Relaxed surfaces of Sb2Cr4O9 (C2/c)

Miller indices refer to the conventional cell with roughly a = 27.0 Å, b = 4.9 Å, c = 5.4 Å, beta = 90.5°. A slab's termination, or an adsorbate's site, needn't be the most stable one. Unless it was free, the lattice is the bulk crystal's, which may come from another functional.

A (11-2) slab (40 Cr, 90 O and 20 Sb atoms), relaxed in r2SCAN+U with the first 50 atoms held:
150
Lattice="11.2507 0 0 -2.2156 13.5191 0 0 0 26.1372" pbc="T T F"
O -1.232 8.81 11.11
Cr 3.21 5.863 11.167
O 7.97 2.62 11.299
O 4.074 4.048 11.343
O 2.557 7.711 11.406
Cr 0.638 8.134 11.425
Cr 6.506 9.543 11.704
O 1.407 2.662 11.812
Sb 3.254 1.87 11.903
O -0.038 6.344 11.913
O 7.353 7.748 11.86
Sb 4.061 12.221 11.869
O 5.908 11.43 11.96
Cr 0.808 4.549 12.069
Cr 6.676 5.958 12.348
O 4.757 6.381 12.367
O 3.241 10.044 12.43
O -0.656 11.471 12.473
Cr 4.105 8.229 12.605
O 8.546 5.282 12.662
Sb 7.001 1.953 12.931
O 2.423 5.304 12.934
Cr -1.32 9.64 12.908
O 8.005 10.082 12.901
O 2.603 0.382 13.069
O 8.228 0.382 13.069
O 6.236 4.2 13.236
Cr 4.311 4.643 13.229
O 0.567 8.979 13.203
Sb 7.241 12.329 13.206
Cr 10.137 6.054 13.532
O 5.695 9.001 13.475
O 3.646 2.811 13.664
O -0.25 4.239 13.707
O 9.484 7.902 13.77
Cr 7.565 8.325 13.789
Cr 2.182 9.734 14.069
O 8.333 2.853 14.177
O 3.029 7.939 14.224
Sb -0.263 12.412 14.234
Sb 10.181 2.061 14.268
O 6.889 6.535 14.278
O 1.584 11.621 14.325
Cr 7.735 4.74 14.433
Cr 2.352 6.149 14.712
O 0.433 6.572 14.732
O -1.083 10.235 14.794
O 6.271 11.662 14.838
O 4.223 5.473 15.027
Cr -0.219 8.42 14.97
Sb 1.267 11.246 6.908
O 8.422 5.754 7.068
O 3.191 11.012 7.119
Cr 9.484 4.524 7.584
O 2.286 6.11 7.589
O 7.994 11.056 7.627
O 0.701 9.543 7.738
O -1.608 13.336 7.675
Cr 4.113 5.51 7.817
O 5.885 4.924 7.956
Cr 1.654 7.828 8.081
Sb 2.227 0.766 8.197
O -0.153 5.09 8.192
O 5.496 9.68 8.18
Cr 7.471 9.384 8.302
Sb 4.662 11.466 8.303
O 1.079 12.462 8.439
O 3.503 3.926 8.478
Cr 1.664 4.447 8.503
O 9.22 8.641 8.538
Cr 7.455 5.685 8.756
O 3.137 8.6 8.805
O 0.981 2.638 8.851
O 8.417 3.846 8.956
O 6.852 7.549 8.966
Sb 8.596 12.255 8.98
Cr 4.988 8.042 9.131
Cr -0.484 9.36 9.34
Sb 7.401 1.682 9.527
O 0.421 7.559 9.483
O 5.68 2.466 9.592
O 4.323 6.22 9.563
Cr 5.154 4.258 9.707
O -1.02 11.234 9.661
Cr -0.281 5.795 9.991
O 9.066 6.175 9.983
O 1.729 0.47 10.137
O 7.573 9.833 10.129
O 3.708 11.201 10.076
Cr 8.435 8.039 10.227
O 1.602 5.145 10.277
Sb 0.066 1.995 10.455
O 1.086 9.898 10.543
O 6.734 5.103 10.569
Cr 3.004 9.443 10.564
O 6.769 0.173 10.66
O 4.885 8.796 10.849
Sb 0.485 11.971 10.802
O 10.562 3.987 10.86
Cr 8.585 4.449 10.855
Sb 2.506 2.311 15.335
O 9.357 5.487 15.288
Cr 5.657 9.834 15.282
O 3.68 10.296 15.277
O 9.687 0.591 15.478
O 1.904 4.385 15.595
Cr -0.014 4.84 15.573
O 7.507 9.18 15.568
Sb 2.925 12.288 15.682
Cr 5.807 6.243 15.91
O 1.389 9.138 15.861
O 3.478 0.295 16.001
O 6.669 4.449 16.009
O 10.533 3.082 16.061
Cr 3.271 8.488 16.146
O 5.175 8.108 16.154
Cr 9.087 10.025 16.43
O 4.011 3.049 16.477
O 8.561 11.817 16.546
O 9.919 8.063 16.574
Sb 6.84 12.601 16.61
O 2.57 6.724 16.655
Cr 3.475 4.923 16.797
Cr 9.253 6.241 17.006
Sb 5.644 2.027 17.159
O 7.39 6.733 17.171
O 5.824 10.436 17.181
O -0.146 5.683 17.332
O 2.01 11.646 17.287
Cr 6.787 8.597 17.381
O 5.021 5.642 17.599
Cr 1.326 9.836 17.634
O 1.909 1.82 17.697
O -0.512 10.356 17.659
Sb 9.58 2.817 17.835
Cr 6.77 4.899 17.835
O 3.144 9.193 17.944
Sb 0.762 13.517 17.94
O 8.746 4.603 17.957
Cr 1.337 6.454 18.057
O 8.356 9.359 18.182
Cr -1.122 8.773 18.32
O 2.291 4.74 18.4
O 4.595 0.949 18.465
O 6.247 3.227 18.511
O 0.705 8.173 18.548
Cr 4.758 9.759 18.554
O -0.199 3.274 19.018
O 5.82 8.529 19.069
Sb 1.724 3.037 19.229

A (311) slab (32 Cr, 72 O and 16 Sb atoms), relaxed in r2SCAN+U with the first 53 atoms held:
120
Lattice="7.3219 0 0 -2.4215 14.5707 0 0 0 28.7766" pbc="T T F"
Sb 1.978 8.497 11.523
Cr 1.122 1.633 11.697
Cr 4.781 1.632 11.7
Sb 5.422 8.406 11.744
O -1.474 14.195 11.787
O 1.651 3.526 11.889
O 6.341 4.594 12.234
O 3.499 12.45 12.298
O 6.646 1.765 12.479
Cr 0.344 14.343 12.587
Cr 4.035 14.356 12.556
O 4.256 9.717 12.703
Cr 0.847 5.091 12.819
Cr 4.477 5.079 12.849
O 4.289 3.098 12.927
O 5.014 6.984 13.108
O 4.593 0.27 13.171
O 1.961 1.338 13.517
O 2.665 5.239 13.619
Cr 2.49 3.231 13.708
Cr 6.153 3.232 13.706
Sb 3.091 11.029 13.661
Sb -0.788 10.938 13.882
O 0.413 6.591 14.062
O -0.136 13.226 14.144
O 0.637 3.74 14.308
O -1.066 9.024 14.388
O 4.554 14.307 14.468
O 5.327 4.822 14.633
O 4.778 11.456 14.715
Sb 5.978 7.11 14.894
Cr 1.459 0.245 15.071
Cr 5.122 0.246 15.069
Sb 2.1 7.019 15.115
O 2.525 12.808 15.158
O 5.651 2.139 15.26
O 3.02 3.207 15.606
O 0.177 11.064 15.669
O 3.324 0.378 15.85
Cr 0.713 12.969 15.928
Cr 4.344 12.956 15.958
O 0.934 8.33 16.074
Cr 1.156 3.692 16.22
Cr 4.846 3.705 16.19
O 0.967 1.712 16.298
O 1.692 5.597 16.479
O -1.151 13.454 16.542
O 3.54 14.522 16.888
O 6.665 3.853 16.99
Sb -0.231 9.642 17.032
Cr 2.832 1.845 17.077
Cr 6.49 1.844 17.079
Sb 3.212 9.551 17.253
Sb -1.429 14.188 7.15
O 1.594 1.464 7.407
O 6.317 2.546 7.796
O 4.269 14.154 8.133
O 4.256 1.136 8.422
Cr 0.724 2.952 8.419
Cr 4.544 3.068 8.452
O 4.966 4.942 8.561
Sb 1.441 10.019 8.741
O 2.334 6.025 8.905
O -0.329 13.84 8.885
Cr 6.073 1.124 9.119
O 2.645 3.208 9.078
O -0.111 11.082 9.073
Cr 2.533 1.222 9.195
O 0.293 4.499 9.533
Cr 4.114 6.359 9.51
Cr 0.506 6.479 9.482
O 0.604 1.635 9.805
O 0.923 8.399 9.763
O 5.311 2.735 10.179
O 5.964 6.668 10.202
Sb -0.947 12.539 10.249
Cr 5.826 4.646 10.321
Cr 2.144 4.66 10.32
Sb 2.622 12.627 10.441
O 2.262 10.394 10.526
O 3.72 7.986 10.673
O 5.597 0.018 10.766
O 3.954 5.118 10.95
O 2.988 1.13 11.107
O 1.36 6.309 11.334
O 0.796 12.832 11.282
O 4.306 5.202 17.379
O 3.858 11.793 17.473
O 4.627 2.339 17.662
O 1.233 12.951 17.817
O 2.017 3.41 18.004
O 1.458 10.131 18.056
O 2.808 7.779 18.185
Sb 2.645 5.352 18.315
Cr -0.645 13.423 18.472
Cr 3.033 13.462 18.486
O 2.321 0.717 18.585
O -0.808 11.388 18.579
O -0.259 1.841 18.953
O 4.213 9.69 19.033
Sb 6.145 5.987 19.155
Cr 4.634 11.604 19.201
Cr 1.065 11.71 19.259
O 4.89 13.543 19.26
Cr 5.138 2.365 19.609
O 4.993 0.307 19.715
Cr 1.563 2.356 19.68
O 5.541 4.248 19.94
O 2.858 12.035 19.852
O 4.635 6.918 20.138
Sb 3.258 8.2 20.08
O 0.23 13.108 20.213
Cr 3.098 0.421 20.319
O 3.377 2.333 20.297
Cr 6.886 0.615 20.405
O 1.063 3.799 20.601
O -0.202 6.068 20.824
O 1.339 0.94 20.983
O 6.077 2.114 21.284
Sb -0.53 4.173 21.639

A (110) slab (24 Cr, 54 O and 12 Sb atoms), relaxed in r2SCAN+U with the first 38 atoms held:
90
Lattice="5.4117 0 0 -0.1117 13.699 0 0 0 29.0071" pbc="T T F"
O 3.552 3.803 11.524
Sb 3.194 9.677 11.991
O 4.87 1.423 12.069
O 5.156 6.25 12.165
O 1.401 8.797 12.375
O 0.846 3.633 12.455
Sb 4.7 12.78 12.559
O 2.451 6.148 12.723
Cr 1.263 1.727 12.856
Cr 4.429 3.083 13.129
O 1.082 13.467 13.23
O 2.594 11.036 13.329
O 5.3 11.036 13.329
O 4.107 8.604 13.428
Cr 0.871 5.29 13.529
Cr 4.037 6.645 13.802
O 2.849 2.224 13.935
Sb 0.488 9.291 14.099
O 4.454 4.74 14.203
O 3.788 13.274 14.283
O 0.144 2.122 14.493
O 0.43 6.949 14.589
Sb 1.994 12.395 14.667
O 1.748 4.569 15.134
Cr 3.969 1.276 15.326
Cr 1.723 2.639 15.551
O 3.136 6.773 15.555
O 2.164 0.712 15.954
Cr 3.577 4.845 15.958
Cr 1.331 6.209 16.183
O 3.552 2.915 16.375
Sb 3.194 8.789 16.843
O 4.87 0.535 16.92
O 5.156 5.363 17.016
O 1.401 7.909 17.227
O 0.846 2.745 17.307
Sb 4.7 11.892 17.41
O 2.451 5.26 17.575
Sb 2.965 10.393 7.05
O 4.937 2.288 7.311
Sb 4.897 0.115 7.612
O 1.235 9.716 7.57
O 0.823 4.524 7.664
O 2.526 6.935 7.917
O 2.89 12.091 7.992
Cr 1.225 2.673 8.116
O 1.349 0.717 8.277
Cr 4.51 3.927 8.35
O 3.987 9.477 8.536
Cr 1.041 6.14 8.672
O 0.209 12.106 8.691
Cr 3.888 7.466 8.989
O 2.866 3.141 9.088
O 3.943 0.484 9.326
O 4.483 5.626 9.335
Sb 0.366 10.08 9.287
Sb 2.013 13.068 9.53
O 0.149 3.003 9.681
O 0.413 7.834 9.666
O 1.738 5.464 10.31
Cr 3.934 2.096 10.467
Cr 1.751 3.523 10.735
O 3.153 7.648 10.736
O 2.151 1.633 11.121
Cr 3.591 5.72 11.11
Cr 1.314 7.107 11.321
Cr 1.245 0.808 17.685
O 5.125 10.038 17.887
Cr 4.456 2.207 17.953
O 1.089 12.541 18.091
O 4.11 7.705 18.259
O 2.407 10.008 18.344
Cr 0.877 4.41 18.353
O 2.862 1.317 18.741
Cr 4.004 5.779 18.706
Sb 0.516 8.516 18.906
O 4.455 3.843 19.012
O 3.869 12.312 19.203
O 0.156 1.225 19.343
O 0.459 6.044 19.411
Sb 2.006 11.581 19.65
O 1.793 3.603 19.955
Cr 3.92 0.433 20.09
Cr 1.806 1.697 20.324
O 3.104 5.722 20.447
O 2.103 13.488 20.68
Cr 3.755 3.911 20.774
Cr 1.205 5.155 20.887
O 3.535 1.985 21.158
O 5.25 4.403 21.772

A (112) slab (40 Cr, 90 O and 20 Sb atoms), relaxed in r2SCAN+U with the first 54 atoms held:
150
Lattice="11.2507 0 0 2.1082 13.5362 0 0 0 25.8443" pbc="T T F"
Cr 9.279 4.716 10.825
Cr 9.109 8.358 10.817
O 7.36 5.129 10.918
O 11.15 3.995 11.016
O 5.026 3.969 11.288
O 8.839 2.83 11.393
O 8.511 10.172 11.399
Sb 6.664 10.967 11.448
Cr 6.914 3.267 11.463
Cr 6.708 6.908 11.475
O 6.249 1.388 11.571
O 5.844 8.725 11.62
O 2.353 2.786 11.863
O 1.947 10.123 11.912
Sb 1.533 0.544 12.035
Cr 1.489 4.603 12.007
Cr 12.533 8.244 12.019
O 10.937 1.339 12.084
O 10.608 8.68 12.09
O 3.171 7.541 12.194
O 8.298 7.516 12.466
O 12.087 6.382 12.565
Cr 10.338 3.152 12.665
Cr 10.168 6.795 12.658
O 9.492 4.947 12.826
Sb 9.844 10.84 12.783
O 2.991 12.411 12.922
O 8.616 12.411 12.922
O 5.632 6.339 13.018
Sb 5.28 0.446 13.061
Cr 4.956 4.491 13.187
Cr 4.785 8.133 13.179
O 3.036 4.904 13.279
O 6.826 3.77 13.378
O 0.703 3.744 13.65
O 4.516 2.605 13.754
Cr 2.59 3.042 13.825
Cr 2.384 6.682 13.837
O 4.187 9.947 13.761
Sb 2.34 10.742 13.809
O 1.926 1.163 13.933
O 1.52 8.5 13.981
O 9.28 2.561 14.225
O 8.874 9.898 14.273
Sb 8.46 0.319 14.397
O 6.613 1.114 14.445
Cr 8.416 4.378 14.369
Cr 8.21 8.019 14.381
O 6.284 8.455 14.451
O 10.097 7.316 14.556
O 3.974 7.291 14.828
O 7.764 6.157 14.927
Cr 6.015 2.927 15.027
Cr 5.844 6.57 15.019
O 8.429 2.226 7.113
Sb 10.094 1.205 7.197
O 11.07 3.295 7.168
O 8.176 8.992 7.248
O 10.589 10.573 7.174
Cr 10.332 5.01 7.433
Cr 10.104 8.789 7.415
O 11.849 7.986 7.516
Sb 6.566 10.064 7.481
O 9.507 6.769 7.698
O 4.361 0.573 7.787
O 5.825 8.246 7.764
Cr 7.59 7.188 7.993
Cr 7.779 3.595 8.106
O 6.946 5.382 8.083
O 11.32 13.198 8.184
O 3.003 6.777 8.35
Cr 2.118 8.494 8.531
Sb 2.706 0.947 8.645
Cr 2.513 4.978 8.555
O 11.779 5.336 8.567
O 4.234 4.227 8.724
O 9.415 4.222 8.897
O 1.679 10.44 8.916
Sb 11.034 11.359 8.866
O 2.004 2.963 8.972
Cr 11.319 3.427 9.106
Cr 11.044 7.118 9.1
O 10.602 1.642 9.169
O 10.187 8.861 9.293
Sb 5.757 0.655 9.547
O 6.667 3.078 9.48
O 6.306 10.256 9.481
Cr 5.808 4.854 9.609
Cr 5.573 8.442 9.716
O 3.671 8.895 9.726
O 7.503 7.755 9.813
O 3.977 1.541 10.085
O 1.354 7.734 10.118
O 5.152 6.594 10.223
Cr 3.251 7.016 10.295
Cr 3.466 3.381 10.359
Sb 2.933 11.044 10.388
O 13.079 12.713 10.414
O 2.563 5.17 10.47
O 7.05 12.64 10.475
Sb 9.627 0.639 10.636
O 9.95 6.549 10.645
O 5.173 4.736 15.2
Sb 5.497 10.647 15.209
O 1.31 6.116 15.375
O 4.153 12.109 15.43
O 10.182 12.182 15.37
Sb 0.939 0.242 15.456
Cr 11.872 4.27 15.549
Cr 11.658 7.905 15.485
O 9.971 4.692 15.621
O 2.519 3.552 15.727
O 11.147 9.745 15.759
O 7.621 3.531 16.032
O 11.453 2.391 16.118
Cr 9.55 2.843 16.129
Cr 9.316 6.432 16.235
Sb 9.367 10.631 16.297
O 8.818 1.03 16.363
O 8.457 8.207 16.365
O 4.937 2.425 16.551
Cr 4.079 4.168 16.744
Cr 3.805 7.859 16.738
O 4.522 9.644 16.675
O 2.193 0.846 16.928
O 5.709 7.064 16.948
O 1.869 8.323 16.872
Sb 6.198 13.463 16.977
O 10.89 7.059 17.12
Sb 12.417 10.339 17.199
Cr 1.755 2.792 17.313
O 3.345 5.95 17.277
Cr 1.36 6.308 17.29
O 0.87 4.509 17.494
Cr 7.345 7.69 17.738
O 5.911 11.625 17.659
O 8.177 5.904 17.761
Cr 7.533 4.098 17.851
O 9.298 3.04 18.08
O 5.616 4.517 18.146
O 10.762 10.712 18.058
O 3.275 3.3 18.328
Sb 8.558 1.222 18.363
Cr 5.02 2.497 18.429
Cr 4.792 6.276 18.412
O 6.947 2.294 18.596
Sb 5.029 10.081 18.646
O 4.535 0.713 18.669
O 4.054 7.991 18.676
O 6.695 9.06 18.731

A (111) slab (24 Cr, 54 O and 12 Sb atoms), relaxed in r2SCAN+U with the first 33 atoms held:
90
Lattice="7.3219 0 0 1.5784 13.6082 0 0 0 25.1857" pbc="T T F"
O 5.607 2.485 10.75
Sb 1.513 0.237 10.827
O 2.975 3.613 10.796
O 1.651 6.137 10.968
O 6.341 7.257 11.038
Sb 4.956 0.204 11.063
Cr 1.122 4.256 11.252
Cr 4.781 4.255 11.254
O 5.014 9.789 11.292
Cr 4.477 7.88 11.514
Cr 8.168 7.884 11.481
O 3.2 0.912 11.742
O 0.947 2.332 11.836
O 6.646 4.578 11.976
O 6.256 12.083 12.028
O 4.289 5.98 12.08
O 2.665 8.226 12.22
O 7.735 9.646 12.314
Cr 6.457 2.678 12.542
Cr 2.766 2.674 12.574
O 5.92 0.768 12.763
Cr 2.49 6.302 12.804
Cr 6.153 6.303 12.801
O 4.593 3.301 13.017
Sb 5.978 10.354 12.992
O 1.961 4.421 13.087
Sb 2.1 10.321 13.229
O 7.959 6.945 13.259
O 5.327 8.073 13.306
O 8.256 11.829 13.832
O 2.286 1.977 14.359
O 6.975 3.105 14.406
Sb 7.091 13.337 14.436
O 1.539 2.941 7.257
O 6.27 4.136 7.304
O 4.941 6.698 7.407
Sb 0.925 0.899 7.515
O 2.348 7.863 7.506
Cr 0.72 4.662 7.744
Cr 4.521 4.874 7.777
O 8.288 10.366 7.822
Cr 4.118 8.349 7.98
Cr 7.912 8.534 8.027
O 4.26 2.984 8.282
O 2.628 5.094 8.299
O 6.582 1.49 8.374
O 7.624 6.496 8.385
O 6.003 8.757 8.57
O 3.776 10.238 8.623
O 2.12 12.869 8.803
Cr 6.027 3.065 8.882
Cr 2.486 3.18 8.925
Cr 2.141 6.808 9.14
Cr 5.85 6.841 9.14
O 2.016 1.317 9.215
Sb 1.975 10.986 9.331
O 0.535 3.8 9.443
O 5.304 4.963 9.527
Sb 5.447 10.853 9.561
O 3.965 7.459 9.677
O 1.34 8.516 9.764
O 4.422 12.461 10.184
O 5.624 5.632 14.57
O 3.001 6.77 14.657
Sb 3.167 13.345 14.653
Cr 5.1 3.745 14.873
Cr 1.444 3.78 14.875
O 1.684 9.3 14.956
Cr 1.114 7.369 15.101
Cr 4.837 7.405 15.084
O 7.197 0.45 15.396
O 4.933 1.862 15.551
O 3.311 4.094 15.62
O 0.944 5.483 15.739
O 6.647 7.716 15.844
O 4.4 9.143 16.006
Cr 3.063 2.191 16.069
Cr 6.812 2.296 16.112
O 2.938 11.749 16.051
O 2.686 0.285 16.334
Cr 6.376 5.739 16.326
Cr 2.871 5.871 16.333
O 1.282 2.773 16.597
O 5.976 3.928 16.673
O 4.615 6.411 16.812
Sb 2.557 9.479 16.754
O 2.008 7.565 16.897
Sb 6.11 9.537 17.107
O 5.283 11.359 17.674
Sb 3.754 12.501 17.688

A (512) slab (40 Cr, 90 O and 20 Sb atoms), relaxed in r2SCAN+U with the first 48 atoms held:
150
Lattice="11.2507 0 0 -0.495 14.7623 0 0 0 25.022" pbc="T T F"
O 5.695 5.426 10.513
O 8.005 6.65 10.529
O 6.677 0.169 10.594
O 3.029 4.134 10.659
Sb 4.061 9.022 10.652
O 10.595 8.074 10.821
Sb 9.109 12.332 10.98
Cr 5.813 1.845 11.312
Cr 2.182 5.783 11.386
Cr 3.412 0.26 11.471
Cr 11.032 4.198 11.545
Sb 7.241 8.474 11.877
O 5.754 12.732 12.035
O 2.565 1.909 12.197
Sb 1.038 11.784 12.205
O 11.15 0.617 12.344
O 10.168 5.874 12.263
O 8.344 14.155 12.328
Cr 9.279 1.361 12.393
O 5.16 3.352 12.409
O 7.494 4.569 12.429
Cr 5.607 5.29 12.488
O 1.584 7.315 12.517
O 0.387 9.918 12.511
O 6.013 9.918 12.511
O 10.442 12.522 12.505
Cr 6.419 14.546 12.534
O 5.026 0.506 12.593
O 7.36 1.723 12.613
Cr 3.241 3.713 12.629
O 1.371 4.457 12.678
O 3.681 5.681 12.694
O 9.956 3.166 12.825
Sb -0.263 8.053 12.818
O 1.858 13.962 12.759
O 6.271 7.105 12.987
Sb 4.785 11.363 13.145
Cr 1.489 0.876 13.477
Cr 9.109 4.815 13.551
Cr 9.844 14.053 13.636
Cr 6.708 3.229 13.71
Sb 2.917 7.505 14.042
O 1.431 11.763 14.201
O 9.492 0.94 14.363
O 5.844 4.906 14.429
Sb 7.965 10.815 14.37
O 4.021 13.187 14.493
O 6.331 14.411 14.509
Cr 0.934 2.36 7.56
Cr 8.5 6.323 7.59
O 8.862 11.763 7.742
O 7.495 7.722 7.84
Sb 9.506 13.651 7.814
O 3.334 14.734 7.768
O -0.007 3.874 7.859
Sb 4.673 10.61 7.937
O 3.259 11.871 7.851
O 6.229 1.423 8.023
O 8.575 2.536 8.062
O 2.53 5.358 8.095
O 4.88 6.485 8.146
O 10.265 9.174 8.065
Cr 6.744 3.244 8.223
Cr 4.382 1.73 8.288
O 2.507 2.412 8.32
O 4.889 3.619 8.267
Cr 3.094 7.155 8.311
O 11.061 1.178 8.395
Cr 0.676 5.638 8.372
O 10.071 6.318 8.416
O 1.181 7.549 8.356
O 7.828 14.277 8.425
O 7.372 5.119 8.455
O 3.639 9.04 8.656
Sb 8.688 10.099 8.722
Sb 2.248 13.474 8.668
Cr 7.797 1.166 9.204
Cr 10.094 2.823 9.16
Cr 6.443 6.752 9.207
Cr 4.141 5.058 9.261
Sb 0.449 9.106 9.396
O 10.17 13.583 9.83
O 4.896 10.829 9.92
Sb 5.478 13.074 10.004
O 6.944 2.869 10.09
O 10.014 10.762 10.149
O 1.919 0.37 10.186
O 4.231 1.604 10.204
O 3.272 6.941 10.186
Cr 2.356 2.33 10.265
O 9.475 4.312 10.277
O 0.569 5.556 10.275
O 3.544 13.47 10.343
Cr -0.013 0.715 10.356
O 9.374 1.432 10.419
Cr 9.923 6.256 10.36
O 5.897 8.268 10.383
O 0.436 2.676 10.468
Cr 7.56 4.7 10.479
Cr 4.961 0.374 14.543
O 0.834 2.399 14.554
O 3.146 3.642 14.603
O 6.13 11.57 14.639
O 3.046 0.763 14.745
Cr 1.283 4.359 14.666
O 8.481 6.367 14.68
Cr 2.103 13.581 14.662
O 0.206 14.28 14.747
Cr 10.165 2.744 14.757
O 8.289 3.47 14.818
O 10.602 4.705 14.836
O 8.754 12.896 14.836
O 5.577 2.205 14.932
O 2.01 9.074 14.872
Sb 6.548 6.763 15.018
O 7.127 9.009 15.102
O 1.857 6.253 15.192
Sb 0.325 10.731 15.624
Cr 8.38 0.016 15.76
Cr 4.724 3.908 15.818
Cr 5.583 13.084 15.815
Cr 2.427 2.252 15.863
Sb 3.338 9.741 16.295
Sb 9.777 6.362 16.354
O 8.387 10.797 16.366
O 1.46 3.896 16.627
O 4.199 5.558 16.6
O 1.955 13.519 16.606
O 4.654 14.717 16.567
O 10.014 2.663 16.702
Cr 8.139 3.344 16.734
O -0.405 12.288 16.666
Cr 8.932 12.682 16.712
Cr 0.099 14.198 16.65
O 7.632 1.455 16.755
Cr 5.777 1.83 16.799
O 7.145 13.352 16.877
O 9.496 14.479 16.927
O 3.946 2.538 16.96
O 6.292 3.651 16.999
O 1.76 10.662 16.955
Sb 7.351 9.227 17.084
O 1.277 1.2 17.164
Sb 2.521 6.188 17.207
O 8.765 7.964 17.171
O 4.531 12.115 17.183
O 8.692 5.102 17.255
O 3.17 8.076 17.274
Cr 3.526 13.515 17.433
Cr 0.336 2.715 17.463

A (111) slab (24 Cr, 54 O and 12 Sb atoms, net moment 2 μB), relaxed in r2SCAN+U with the first 30 atoms held:
90
Lattice="7.3219 0 0 1.5784 13.6082 0 0 0 24.582" pbc="T T F"
O 7.578 12.846 10.75
O 1.608 2.993 11.276
O 6.297 4.122 11.323
Sb 4.835 0.745 11.353
O 4.973 6.645 11.495
Sb 0.956 0.712 11.59
O 2.342 7.766 11.565
Cr 0.781 4.764 11.781
Cr 4.444 4.764 11.778
O 8.336 10.298 11.819
Cr 4.169 8.393 12.008
Cr 7.799 8.388 12.04
O 6.522 1.421 12.268
O 4.269 2.84 12.362
O 2.646 5.086 12.502
O 7.611 6.489 12.606
O 2.256 12.591 12.554
O 5.987 8.734 12.746
O 3.735 10.154 12.84
Cr 2.457 3.187 13.068
Cr 6.088 3.182 13.101
O 1.92 1.277 13.29
Cr 2.154 6.811 13.328
Cr 5.812 6.811 13.33
O 0.593 3.809 13.544
Sb 1.978 10.863 13.519
O 5.283 4.929 13.614
O 3.959 7.453 13.786
O 1.327 8.581 13.832
Sb 5.422 10.829 13.755
O 2.413 1.594 6.534
Sb 4.194 1.432 7.711
O 4.881 3.481 7.715
O 2.335 4.642 7.803
Sb 1.037 1.434 7.856
O 0.952 7.119 7.931
O 5.68 8.281 8.013
O 4.244 10.674 8.128
Cr 4.073 5.146 8.229
Cr 7.88 5.311 8.246
O 5.442 13.177 8.45
Cr 7.451 8.787 8.484
Cr 3.922 8.93 8.531
O 7.656 3.262 8.663
O 6.006 5.534 8.818
O 3.649 6.94 8.928
O 2.63 1.873 9.024
O 2.028 9.184 9.054
O 7.094 10.674 9.083
Cr 5.794 3.607 9.449
Cr 2.142 3.68 9.543
Sb 5.273 11.568 9.502
O 5.302 1.738 9.687
Cr 1.86 7.309 9.682
Cr 5.493 7.261 9.685
O 3.956 4.307 9.949
O 1.295 5.426 10.017
Sb 1.388 11.341 10.119
O 7.307 7.933 10.188
O 4.673 9.004 10.248
O 4.181 12.227 14.494
O 5.588 2.549 14.852
O 2.964 3.623 14.922
Sb 1.508 0.224 14.993
O 1.641 6.133 15.093
O 6.353 7.235 15.172
Sb 4.991 0.07 15.381
Cr 1.079 4.219 15.427
Cr 4.791 4.264 15.429
O 5.016 9.749 15.418
Cr 8.147 7.864 15.611
Cr 4.522 7.872 15.654
O 3.162 0.852 15.993
O 0.93 2.336 16.031
O 6.479 11.848 16.119
O 6.633 4.593 16.196
O 4.29 5.991 16.304
O 2.693 8.225 16.396
Cr 6.344 2.569 16.583
Cr 2.824 2.728 16.607
O 7.777 9.573 16.613
O 5.975 0.761 16.881
Cr 2.404 6.164 16.857
Cr 6.203 6.379 16.892
O 4.582 3.241 17.098
O 1.989 4.389 17.192
Sb 5.919 10.242 17.173
O 7.985 6.896 17.334
O 5.387 8.131 17.372
Sb 2.162 9.676 17.653

A (111) slab (24 Cr, 54 O and 12 Sb atoms, net moment 1.9 μB), relaxed in r2SCAN+U with the first 30 atoms held:
90
Lattice="7.3219 0 0 1.5784 13.6082 0 0 0 24.582" pbc="T T F"
O 7.578 12.846 10.75
O 1.608 2.993 11.276
O 6.297 4.122 11.323
Sb 4.835 0.745 11.353
O 4.973 6.645 11.495
Sb 0.956 0.712 11.59
O 2.342 7.766 11.565
Cr 0.781 4.764 11.781
Cr 4.444 4.764 11.778
O 8.336 10.298 11.819
Cr 4.169 8.393 12.008
Cr 7.799 8.388 12.04
O 6.522 1.421 12.268
O 4.269 2.84 12.362
O 2.646 5.086 12.502
O 7.611 6.489 12.606
O 2.256 12.591 12.554
O 5.987 8.734 12.746
O 3.735 10.154 12.84
Cr 2.457 3.187 13.068
Cr 6.088 3.182 13.101
O 1.92 1.277 13.29
Cr 2.154 6.811 13.328
Cr 5.812 6.811 13.33
O 0.593 3.809 13.544
Sb 1.978 10.863 13.519
O 5.283 4.929 13.614
O 3.959 7.453 13.786
O 1.327 8.581 13.832
Sb 5.422 10.829 13.755
O 2.392 1.594 6.5
Sb 4.21 1.419 7.617
O 4.854 3.463 7.731
Sb 1.052 1.418 7.85
O 2.33 4.629 7.801
O 0.939 7.108 7.933
O 5.652 8.288 8.018
Cr 4.088 5.153 8.232
Cr 7.884 5.283 8.245
O 4.276 10.626 8.16
O 5.371 13.124 8.419
Cr 7.458 8.772 8.481
Cr 3.936 8.976 8.551
O 7.655 3.249 8.658
O 6.007 5.531 8.819
O 3.653 6.97 8.926
O 2.651 1.865 8.995
O 2.089 9.139 9.008
O 7.112 10.671 9.091
Cr 5.781 3.582 9.442
Cr 2.154 3.663 9.526
Sb 5.309 11.62 9.569
O 5.322 1.717 9.706
Cr 5.492 7.245 9.691
Cr 1.865 7.278 9.68
O 3.955 4.308 9.955
O 1.297 5.417 10.018
Sb 1.384 11.363 10.139
O 7.314 7.93 10.183
O 4.683 9.002 10.245
O 4.168 12.217 14.496
O 5.587 2.547 14.854
O 2.964 3.622 14.924
Sb 1.508 0.227 14.994
O 1.641 6.133 15.094
O 6.354 7.234 15.172
Sb 4.994 0.072 15.377
Cr 1.08 4.218 15.426
Cr 4.792 4.263 15.428
O 5.02 9.747 15.417
Cr 8.147 7.863 15.613
Cr 4.523 7.871 15.654
O 3.164 0.851 15.991
O 0.931 2.335 16.032
O 6.478 11.847 16.112
O 6.633 4.592 16.196
O 4.29 5.991 16.304
O 2.695 8.226 16.394
Cr 6.343 2.568 16.585
Cr 2.825 2.727 16.608
O 7.779 9.575 16.611
O 5.975 0.76 16.881
Cr 2.404 6.163 16.857
Cr 6.204 6.378 16.891
O 4.583 3.24 17.099
O 1.99 4.389 17.193
Sb 5.922 10.243 17.172
O 7.984 6.895 17.333
O 5.389 8.131 17.371
Sb 2.171 9.693 17.636
